Relaxed surfaces of Ba7Bi4O (C2/m)

Miller indices refer to the conventional cell with roughly a = 18.6 Å, b = 5.9 Å, c = 12.8 Å, beta = 128.2°. A slab's termination, or an adsorbate's site, needn't be the most stable one. Unless it was free, the lattice is the bulk crystal's, which may come from another functional.

A (31-1) slab (70 Ba, 40 Bi and 10 O atoms), relaxed in r2SCAN+rVV10 with the first 46 atoms held:
120
Lattice="12.6371 0 0 -6.1655 19.8495 0 0 0 36.7125" pbc="T T F"
Ba 2.518 6.881 14.307
Ba -0.565 16.805 14.307
Bi 10.264 1.416 14.361
Bi 7.181 11.341 14.361
Bi 6 5.827 14.891
Bi 2.917 15.751 14.891
Ba 0.925 0.594 15.147
Ba -2.158 10.519 15.147
Ba 9.119 4.467 15.79
Ba 6.036 14.392 15.79
Ba 4.928 9.013 16.265
Ba 1.845 18.938 16.265
Ba 3.819 3.634 16.74
Ba 0.737 13.559 16.74
Ba -0.624 7.507 17.383
Ba -3.707 17.432 17.383
Bi 6.938 2.275 17.639
Bi 3.856 12.199 17.639
Ba 10.42 1.221 18.223
Bi 2.674 6.686 18.169
Ba 7.338 11.145 18.223
Bi -0.409 16.61 18.169
O 6.93 8.785 18.356
O 3.847 18.71 18.356
Bi 1.632 0.96 18.543
Ba 6.523 6.425 18.489
Bi -1.451 10.885 18.543
Ba 3.44 16.349 18.489
Bi 10.005 5.371 19.074
Bi 6.922 15.296 19.074
Ba 4.93 0.139 19.329
Ba 1.847 10.063 19.329
Ba 0.487 4.011 19.972
Ba -2.596 13.936 19.972
Ba 8.933 8.557 20.447
Ba 5.85 18.482 20.447
Ba 7.825 3.178 20.922
Ba 4.742 13.103 20.922
Ba 3.381 7.051 21.566
Ba 0.299 16.976 21.566
Bi 10.943 1.819 21.821
Bi 7.861 11.743 21.821
Ba 1.789 0.765 22.406
Bi 6.679 6.23 22.352
Ba -1.294 10.69 22.406
Bi 3.596 16.154 22.352
Ba 12.126 0.098 8
Ba 8.089 4.293 8.573
Ba 5.02 14.269 8.585
Ba 0.747 18.41 8.812
Ba 3.929 8.441 8.97
Bi 11.312 3.263 9.175
O -4.71 19.745 9.25
Bi 8.229 13.674 9.312
Bi 4.074 17.501 9.684
Ba 2.268 2.157 9.83
Bi 7.228 7.435 9.777
Ba -1.01 12.033 9.831
Ba -1.558 7.503 9.985
Bi 6.089 1.805 10.065
Ba -4.409 17.364 10.055
Bi 3.2 11.723 10.159
O -0.845 9.732 10.338
Bi 1.915 6.302 10.61
Bi -1.047 16.396 10.722
Ba 6.69 11 10.792
Ba 9.383 1.036 11.043
Ba 4.985 4.941 11.603
Ba 1.93 14.805 11.623
Ba 0.911 9.501 12.067
Ba -1.821 19.466 12.405
Ba -0.248 4.164 12.48
Ba -3.333 14.135 12.595
Ba 4.907 17.848 13.12
Ba 7.964 7.947 13.163
Bi 2.885 2.725 13.419
Bi -0.211 12.705 13.437
Bi -4.402 17.197 13.944
Bi -1.364 7.149 13.987
Ba 3.387 11.555 13.996
Ba 6.489 1.855 14.153
O -0.11 19.261 14.233
O 3.109 9.204 14.38
O -4.969 18.291 22.332
O -1.749 8.234 22.48
Ba 10.454 5.79 22.56
Bi 5.67 0.496 22.725
Ba 7.391 15.94 22.717
Bi 2.543 10.298 22.768
Bi 1.421 4.921 23.294
Bi -1.649 14.789 23.276
Ba 2.813 19.548 23.549
Ba 5.871 9.646 23.592
Ba 1.474 13.36 24.118
Ba 4.554 3.481 24.233
Ba -0.038 8.029 24.308
Ba -2.77 17.994 24.646
Ba -0.679 2.704 25.11
Ba -3.789 12.69 25.089
Ba 7.56 6.609 25.669
Ba 4.088 16.495 25.921
Bi -0.812 11.099 25.991
Bi 2.391 1.343 26.103
O -1.014 17.763 26.374
Bi -1.783 5.841 26.647
Bi 7.578 15.772 26.554
Ba 5.865 0.143 26.728
Ba 2.55 10.131 26.658
Bi 9.715 0.21 26.936
Ba 2.038 5.489 26.883
Ba -0.849 15.462 26.881
Bi 6.703 9.994 27.029
Bi 2.549 13.821 27.401
Bi 5.631 4.383 27.538
O 2.85 7.75 27.463
Ba -5.789 19.054 27.742
Ba -2.606 9.085 27.9
Ba 8.854 3.353 28.139
Ba 5.758 13.226 28.128
Ba 4.817 7.547 28.712

A (40-3) slab (21 Ba, 12 Bi and 3 O atoms), relaxed in r2SCAN+rVV10 with the first 12 atoms held:
36
Lattice="5.8089 0 0 2.9044 23.1657 0 0 0 26.998" pbc="T T F"
Ba 5.809 20.467 11.798
Ba 2.904 8.195 12.503
Bi 2.904 22.375 13.023
Ba 5.809 13.299 13.32
Bi 2.904 4.63 13.355
Ba 2.904 18.775 13.499
O 5.809 18.775 13.499
Bi 5.809 9.755 13.643
Ba 2.904 1.086 13.678
Bi 2.904 15.175 13.975
Ba 5.809 6.189 14.495
Ba 5.809 17.083 15.2
Ba 5.809 6.633 8.21
Ba 5.809 17.327 8.517
Bi 2.904 8.362 9.054
Ba 2.904 22.446 9.491
Bi 5.809 13.939 9.602
O 5.809 4.813 9.661
Bi 2.904 18.866 9.73
Ba 2.904 4.669 9.83
Ba 5.809 10.574 9.758
Bi 2.904 1.185 9.908
Ba 2.904 15.315 10.601
Ba 5.809 2.914 11.267
Ba 2.904 11.471 15.731
Ba 2.904 22.235 16.397
Bi 5.809 13.2 17.09
Ba 2.904 3.81 17.24
Ba 5.809 9.715 17.168
O 2.904 9.571 17.337
Bi 2.904 18.684 17.268
Bi 2.904 0.445 17.396
Ba 2.904 15.104 17.507
Bi 5.809 6.022 17.944
Ba 5.809 20.223 18.481
Ba 2.904 7.752 18.788

A (310) slab (42 Ba, 24 Bi and 6 O atoms), relaxed in r2SCAN+rVV10 with the first 26 atoms held:
72
Lattice="12.4917 0 0 1.2643 22.6435 0 0 0 26.9272" pbc="T T F"
Ba 12.492 4.471 11.609
Ba 6.878 15.792 11.609
Ba 4.092 0.303 12.083
Ba 10.97 11.625 12.083
Bi 3.573 3.727 12.506
Bi 10.451 15.048 12.506
Ba 2.187 7.335 12.705
Ba 9.065 18.657 12.705
Bi 1.712 10.986 12.853
Bi 8.59 22.308 12.853
Ba 7.371 3.168 13.179
Ba 1.757 14.49 13.179
O 12.492 6.706 13.464
O 6.878 18.028 13.464
Ba 5.121 10.243 13.749
Ba 11.999 21.565 13.749
Bi 10.78 2.425 14.074
Bi 5.166 13.747 14.074
Ba 10.305 6.076 14.223
Ba 4.691 17.398 14.223
Bi 8.919 9.685 14.422
Bi 3.305 21.007 14.422
Ba 1.522 1.787 14.844
Ba 8.4 13.108 14.844
Ba 12.492 8.941 15.318
Ba 6.878 20.263 15.318
Ba 1.449 22.304 8.184
Ba 10.879 6.936 8.254
Ba 5.243 18.116 8.251
Bi 10.627 10.306 8.918
Bi 4.811 21.645 8.865
Bi 1.653 6.141 9.021
Ba 8.83 13.667 9.034
Bi 8.541 17.56 8.974
Ba 2.214 2.679 9.137
O 12.501 1.724 9.438
Ba 8.473 20.953 9.407
Ba 1.649 9.689 9.458
Ba 5.109 5.896 9.92
Ba 11.908 17.053 9.946
O 6.83 13.783 10.12
Bi 11.902 20.604 10.298
Bi 4.996 9.206 10.39
Bi 3.174 16.451 10.548
Ba 10.292 1.614 10.6
Bi 8.895 5.113 10.618
Ba 4.726 12.819 10.563
Ba 8.307 8.676 11.046
Ba 2.706 19.786 11.226
Ba 4.172 4.947 15.702
Ba 11.063 16.057 15.882
Ba 7.813 0.476 16.327
Bi 10.475 19.62 16.31
Bi 3.704 8.282 16.379
Ba 2.152 11.914 16.364
Bi 1.882 15.527 16.537
Bi 7.468 4.129 16.629
O 12.539 10.951 16.807
Ba 7.462 7.68 16.981
Ba 1.769 18.837 17.007
O 5.605 0.366 17.489
Ba 10.897 3.78 17.52
Ba 5.229 15.044 17.469
Ba 4.664 22.054 17.79
Ba 10.539 11.066 17.893
Bi 5.225 18.592 17.906
Bi 10.829 7.173 17.953
Bi 8.743 14.427 18.009
Bi 2.067 3.088 18.062
Ba 5.429 2.429 18.743
Ba 1.635 6.617 18.677
Ba 8.49 17.797 18.674

A (110) slab (14 Ba, 8 Bi and 2 O atoms), relaxed in r2SCAN+rVV10 with the first 9 atoms held:
24
Lattice="9.6026 0 0 -2.3 10.1348 0 0 0 25.8197" pbc="T T F"
Ba 7.846 1.266 10.963
Bi 1.209 3.533 11.397
Ba 4.087 6.14 11.723
Bi 6.957 8.275 12.157
Ba 2.297 0.22 12.53
Ba 7.503 4.208 13.29
O 6.967 1.899 13.658
Ba 4.131 9.725 14.025
Ba 2.035 3.578 14.786
Ba -0.534 2.732 7.894
O 8.461 0.649 8.583
Ba 5.64 8.445 8.73
Bi 6.516 4.59 9.35
Ba 3.961 2.289 9.366
Ba -0.205 6.605 10.348
Bi 2.517 9.134 10.351
Bi 4.641 5.707 15.07
Ba 7.489 7.688 15.845
Bi 3.036 0.249 15.89
Ba 6.121 2.547 16.248
Bi -0.481 4.713 16.712
Ba 2.439 7.493 17.163
Bi 5.147 9.687 17.486
Ba 0.491 1.551 18.007

A (11-2) slab (42 Ba, 24 Bi and 6 O atoms), relaxed in r2SCAN+rVV10 with the first 30 atoms held:
72
Lattice="13.2472 0 0 -1.7599 19.1245 0 0 0 28.3207" pbc="T T F"
Ba 1.504 4.209 12.041
Ba 0.624 13.772 12.041
Ba 0 0 12.09
Ba 10.864 5.353 12.138
Ba -0.88 9.562 12.09
Ba 9.984 14.915 12.138
Ba 5.655 2.53 12.37
Ba 4.775 12.092 12.37
Ba 9.663 1.091 12.485
Ba 8.783 10.653 12.485
Bi 2.637 1.66 13.956
Bi 1.757 11.222 13.956
Bi 8.207 4.279 14.128
Bi 7.327 13.841 14.128
O 11.337 0.706 14.16
Bi 0.339 6.696 14.193
O 10.457 10.269 14.16
Bi -0.541 16.258 14.193
Bi 5.91 9.315 14.364
Bi 5.03 18.878 14.364
Ba 13.01 0.322 15.836
Ba 12.13 9.884 15.836
Ba 2.892 8.445 15.951
Ba 2.012 18.007 15.951
Ba 9.427 1.413 16.231
Ba 10.93 5.622 16.182
Ba 8.547 10.975 16.231
Ba 10.05 15.184 16.182
Ba 7.043 6.766 16.28
Ba 6.163 16.328 16.28
Ba 2.401 17.227 8.325
Ba 9.408 1.042 8.531
Ba -0.699 8.89 8.491
Ba -1.549 18.469 8.473
Ba 8.434 10.601 8.555
Ba 3.071 2.005 9.192
Ba 2.136 11.396 9.353
O 0.592 18.489 9.614
Bi 6.281 0.343 9.68
Bi 12.415 2.56 9.764
Bi 5.364 9.979 9.766
Bi 11.361 12.249 9.881
Bi 9.796 7.86 10.136
O 0.965 9.271 10.106
Bi 8.931 17.45 10.136
Bi 4.203 5.042 10.295
Bi 3.313 14.713 10.289
Ba 6.688 7.065 11.507
Ba 2.785 8.186 11.51
Ba 5.884 16.602 11.613
Ba 1.952 17.975 11.931
Ba 4.834 12.124 16.389
Ba 0.903 13.498 16.708
Ba 5.761 2.789 16.811
Ba 1.858 3.91 16.813
Bi 4.344 5.933 18.025
Bi 3.474 15.387 18.032
O 7.581 1.704 18.215
Bi 11.998 3.115 18.184
Bi 11.103 12.649 18.185
Bi 8.673 17.851 18.439
Bi 3.183 0.996 18.555
Bi 9.379 8.415 18.557
Bi 2.265 10.632 18.641
O 6.195 11.61 18.706
Ba 4.65 18.704 18.967
Ba 5.476 8.97 19.129
Ba 0.113 0.374 19.766
Ba 9.246 2.085 19.83
Ba -0.861 9.933 19.79
Ba 8.335 11.631 19.847
Ba 4.385 12.872 19.995

A (51-4) slab (28 Ba, 16 Bi and 4 O atoms), relaxed in r2SCAN+rVV10 with the first 20 atoms held:
48
Lattice="13.2472 0 0 4.7258 14.9014 0 0 0 27.8806" pbc="T T F"
Ba 0 0 11.731
Ba 10.93 6.948 12.008
Ba 8.31 13.775 12.009
Bi 2.637 2.417 12.36
Bi 9.766 10.211 12.415
Ba 12.318 12.642 12.905
O 11.337 1.738 13.06
Ba 1.834 5.735 13.215
Bi 4.386 8.166 13.705
Bi 6.79 1.059 13.759
Ba 5.843 4.603 14.111
Ba 16.469 11.429 14.111
Ba 9.427 3.476 14.388
Ba 13.01 2.35 14.666
Ba 7.11 10.424 14.666
Bi 12.063 5.893 15.018
Bi 5.945 13.688 15.072
Ba 3.772 1.217 15.562
O 7.516 5.214 15.717
Ba 11.261 9.211 15.872
Ba 13.993 13.706 8.218
Bi 11.863 1.234 8.542
Bi 5.717 9.447 8.488
Ba 10.73 4.501 8.634
Ba 4.924 12.752 8.793
Ba 1.449 3.16 9.189
Ba 8.503 11.503 9.284
Bi 11.046 14.016 9.686
Bi 13.562 6.248 9.935
Ba 15.966 8.957 10.153
O 6.757 13.179 10.286
Ba 5.767 2.295 10.685
Bi 15.375 12.394 11.065
Bi 8.333 4.651 11.17
Ba 6.917 7.885 11.178
Ba 9.684 1.161 11.452
Bi 13.944 11.699 16.487
Bi 3.014 4.459 16.596
Ba 15.48 8.296 16.674
Ba 7.994 0.053 16.826
Ba 5.663 6.816 16.944
Ba 9.204 5.625 17.286
Ba 16.62 13.997 17.405
Bi 10.657 2.205 17.623
Bi 8.377 9.03 17.717
O 4.262 8.744 17.797
Ba 13.249 4.484 17.985
Ba 5.494 10.491 18.536

A (11-2) slab (21 Ba, 12 Bi and 3 O atoms), relaxed in r2SCAN+rVV10 with the first 15 atoms held:
36
Lattice="9.6026 0 0 1.2139 13.1915 0 0 0 28.3207" pbc="T T F"
Ba 5.549 1.883 12.041
Ba 0 0 12.09
Ba 5.268 11.308 12.138
Ba 7.601 5.863 12.37
Ba 9.402 9.723 12.485
Bi 8.192 2.778 13.956
Bi 6.094 8.565 14.128
Bi 2.966 0.952 14.193
O 9.938 11.354 14.16
Bi 0.868 6.739 14.364
Ba 10.474 12.985 15.836
Ba 1.458 3.654 15.951
Ba 9.06 9.516 16.231
Ba 5.006 11.399 16.182
Ba 3.511 7.633 16.28
Ba 2.252 4.023 8.299
Ba 0.723 0.176 8.439
Ba 9.446 9.498 8.518
Ba 7.964 3.212 9.274
O 0.825 2.326 9.582
Bi 9.791 6.315 9.678
Bi 8.185 12.638 9.747
Bi 2.664 10.51 10.122
Bi 4.849 4.67 10.292
Ba 3.212 7.405 11.659
Ba 1.515 3.626 11.968
Ba 5.864 2.207 16.841
Ba 7.375 6 16.843
Bi 4.088 4.89 18.018
O 8.613 7.709 18.214
Bi 7.622 12.234 18.161
Bi 2.211 10.311 18.397
Bi 8.868 3.249 18.535
Ba 1.042 6.332 19.056
Ba 9.255 0.136 19.771
Ba 8.359 9.392 19.827

A (31-1) slab (21 Ba, 12 Bi and 3 O atoms), relaxed in r2SCAN+rVV10 with the first 12 atoms held:
36
Lattice="10.3925 0 0 3.7486 12.0683 0 0 0 27.8725" pbc="T T F"
Ba 1.623 3.69 12.082
Ba 6.431 1.036 12.557
Ba 5.164 10.01 13.201
Bi 8.655 3.611 13.456
Bi 3.178 0.847 13.987
Ba 10.694 6.624 14.041
O 2.435 5.535 14.174
Ba 4.568 4.445 14.307
Bi 12.085 10.222 14.361
Bi 6.608 7.458 14.891
Ba 10.099 1.059 15.147
Ba 8.831 10.033 15.79
Ba 13.931 11.779 8.263
Ba 8.728 8.975 8.544
Ba 3.484 6.208 8.826
Bi 10.578 11.785 9.206
O 0.615 1.481 9.62
Bi 5.374 9.145 9.679
Ba 8.911 2.905 9.91
Bi 10.489 6.332 9.987
Ba 3.016 0.789 10.14
Bi 4.935 3.763 10.567
Ba 12.168 9.262 11.093
Ba 7.17 6.274 11.686
Ba 3.237 7.321 16.299
Ba 8.017 4.808 16.778
Ba 2.933 1.457 17.574
Bi 10.276 7.315 17.624
O 3.967 8.963 18.038
Bi 4.691 4.52 18.165
Ba 12.422 10.321 18.37
Bi 9.82 1.974 18.482
Ba 6.188 8.44 18.596
Bi 8.664 11.203 19.044
Ba 11.717 4.823 19.356
Ba 6.556 1.995 19.748

A (310) slab (21 Ba, 12 Bi and 3 O atoms), relaxed in r2SCAN+rVV10 with the first 12 atoms held:
36
Lattice="12.6371 0 0 5.5491 11.1915 0 0 0 26.453" pbc="T T F"
Ba 8.632 1.986 11.609
Ba 14.183 3.801 12.083
Bi 10.885 4.856 12.506
Ba 7.037 5.218 12.705
Bi 3.555 6.414 12.853
Ba 13.073 8.011 13.179
O 6.629 2.979 13.464
Ba 5.735 9.138 13.749
Bi 15.253 10.735 14.074
Ba 6.222 0.74 14.223
Bi 2.373 1.101 14.422
Ba 11.712 2.157 14.844
Ba 0.366 0.007 8.168
Ba 5.768 1.589 8.214
Bi 2.46 2.74 8.829
Bi 7.817 4.234 8.981
Ba 11.237 3.159 9.179
O 11.105 0.779 9.437
Ba 4.673 5.737 9.495
Ba 9.694 7.145 9.967
Bi 6.593 8.632 10.259
Bi 12.029 10.215 10.493
Ba 15.8 9.924 10.675
Ba 3.207 0.058 11.252
Ba 4.7 3.974 15.301
Ba 10.302 5.879 15.941
Bi 6.931 6.943 16.221
Ba 15.596 7.208 16.424
Bi 12.253 8.619 16.47
O 2.855 4.905 16.745
Ba 9.16 10.029 16.992
Ba 8.514 0.202 17.576
Bi 5.405 1.724 17.914
Ba 1.92 3.138 17.875
Bi 10.701 3.03 17.983
Ba 7.531 4.332 18.627
